Relaxed surfaces of CsTlF4 (Pbcm)

Miller indices refer to the conventional cell with roughly a = 6.6 Å, b = 8.5 Å, c = 8.5 Å. A slab's termination, or an adsorbate's site, needn't be the most stable one. Unless it was free, the lattice is the bulk crystal's, which may come from another functional.

A (101) slab (8 Cs, 32 F and 8 Tl atoms), relaxed in r2SCAN:
48
Lattice="8.4591 0 0 0 10.7827 0 0 0 27.8292" pbc="T T F"
F 0.621 3.408 8.364
F 3.69 4.274 8.747
Cs 1.51 6.078 8.817
F 6.349 3.073 9.544
F 0.105 0.36 9.707
Tl 8.449 2.463 10.068
Tl 4.263 2.823 10.051
F 4.717 0.865 10.535
F 2.231 2.236 10.687
F 3.603 7.019 10.78
F 0.311 4.532 11.102
Cs 2.41 9.87 11.234
F 0.47 7.564 11.257
Cs 6.713 9.725 11.548
F 4.351 4.011 11.905
F 7.751 1.904 11.96
F 6.356 6.595 12.081
Tl 8.442 6.077 12.649
Tl 4.23 6.187 12.56
F 2.132 5.747 13.222
F 0.565 10.341 13.43
F 4.101 8.253 13.455
F 3.753 0.334 13.729
Cs 1.694 2.537 13.683
Cs 5.924 2.443 14.146
F 7.983 4.646 14.101
F 4.795 5.422 14.4
F 8.33 7.509 14.375
F 6.362 10.016 14.608
Tl 4.213 9.686 15.18
Tl 0.001 9.576 15.269
F 2.126 9.168 15.748
F 0.121 0.969 15.925
F 3.522 3.076 15.869
Cs 2.483 6.037 16.281
Cs 6.64 5.892 16.595
F 4.7 8.198 16.572
F 4.541 0.448 16.727
F 7.833 8.743 17.049
F 6.461 2.744 17.142
F 0.487 4.115 17.294
Tl 0.033 2.157 17.778
Tl 4.22 2.517 17.761
F 4.334 4.62 18.122
F 2.12 1.907 18.285
Cs 5.739 9.685 19.012
F 7.919 0.706 19.083
F 4.851 1.572 19.465

A (100) slab (8 Cs, 32 F and 8 Tl atoms), relaxed in r2SCAN:
48
Lattice="8.4591 0 0 0 8.5546 0 0 0 29.7319" pbc="T T F"
Cs 1.663 2.139 8.627
Cs 2.567 6.416 8.627
F 3.657 0.373 9.621
F 3.657 3.905 9.621
F 0.573 4.65 9.621
F 0.573 8.182 9.621
F 6.344 0 10.888
F 6.344 4.277 10.888
F 0.275 2.139 11.123
F 3.955 6.416 11.123
Tl 4.264 0.022 11.596
Tl 4.264 4.256 11.596
Tl 8.425 4.299 11.596
Tl 8.425 8.533 11.596
F 4.292 2.139 12.25
F 8.396 6.416 12.25
F 2.115 0 12.271
F 2.115 4.277 12.271
F 7.893 0.435 13.547
F 7.893 3.842 13.547
F 4.796 4.712 13.547
F 4.796 8.12 13.547
Cs 1.71 2.139 14.691
Cs 2.52 6.416 14.691
Cs 5.94 2.139 15.041
Cs 6.749 6.416 15.041
F 3.663 0.435 16.185
F 3.663 3.842 16.185
F 0.566 4.712 16.185
F 0.566 8.12 16.185
F 6.344 0 17.461
F 0.063 2.139 17.482
F 6.344 4.277 17.461
F 4.167 6.416 17.482
Tl 0.034 0.022 18.136
Tl 0.034 4.256 18.136
Tl 4.195 4.299 18.136
Tl 4.195 8.533 18.136
F 4.504 2.139 18.609
F 8.184 6.416 18.609
F 2.115 0 18.844
F 2.115 4.277 18.844
F 7.886 0.373 20.111
F 7.886 3.905 20.111
F 4.802 4.65 20.111
F 4.802 8.182 20.111
Cs 5.892 2.139 21.105
Cs 6.796 6.416 21.105

A (010) slab (8 Cs, 32 F and 8 Tl atoms), relaxed in r2SCAN:
48
Lattice="6.564 0 0 0 8.5546 0 0 0 33.2982" pbc="T T F"
F 0.527 3.241 8.514
Cs 3.337 2.379 8.661
F 4.748 8.304 9.461
F 4.654 4.721 9.717
Tl 0 4.199 10.337
F 0.487 6.471 10.408
Tl 6.467 0.035 10.536
F 1.891 0.55 10.611
F 5.74 2.091 10.83
F 1.954 3.861 10.981
Cs 3.298 6.434 11.698
F 5.816 4.51 12.441
F 5.669 8.316 12.553
Cs 3.42 2.179 12.918
F 1.883 8.137 13.807
F 1.99 4.787 13.928
F 0.599 2.161 14.281
Tl 0.064 4.328 14.519
Tl 0.03 0.031 14.622
F 6.085 6.451 14.955
F 4.718 3.829 15.127
F 4.67 0.531 15.189
Cs 3.238 6.479 16.105
F 0.915 4.308 16.627
F 0.915 0.031 16.671
Cs 3.238 2.201 17.194
F 4.67 4.809 18.109
F 4.718 8.106 18.171
F 6.085 2.173 18.344
Tl 0.03 4.308 18.676
Tl 0.064 0.051 18.779
F 0.599 6.439 19.017
F 1.99 0.509 19.37
F 1.883 3.86 19.491
Cs 3.42 6.456 20.38
F 5.669 4.039 20.745
F 5.816 0.232 20.857
Cs 3.298 2.157 21.6
F 1.954 8.139 22.317
F 5.74 6.369 22.468
F 1.891 4.827 22.687
Tl 6.467 4.313 22.762
F 0.487 2.194 22.89
Tl 0 8.477 22.962
F 4.654 0.444 23.581
F 4.748 4.027 23.837
Cs 3.337 6.657 24.637
F 0.527 7.518 24.784
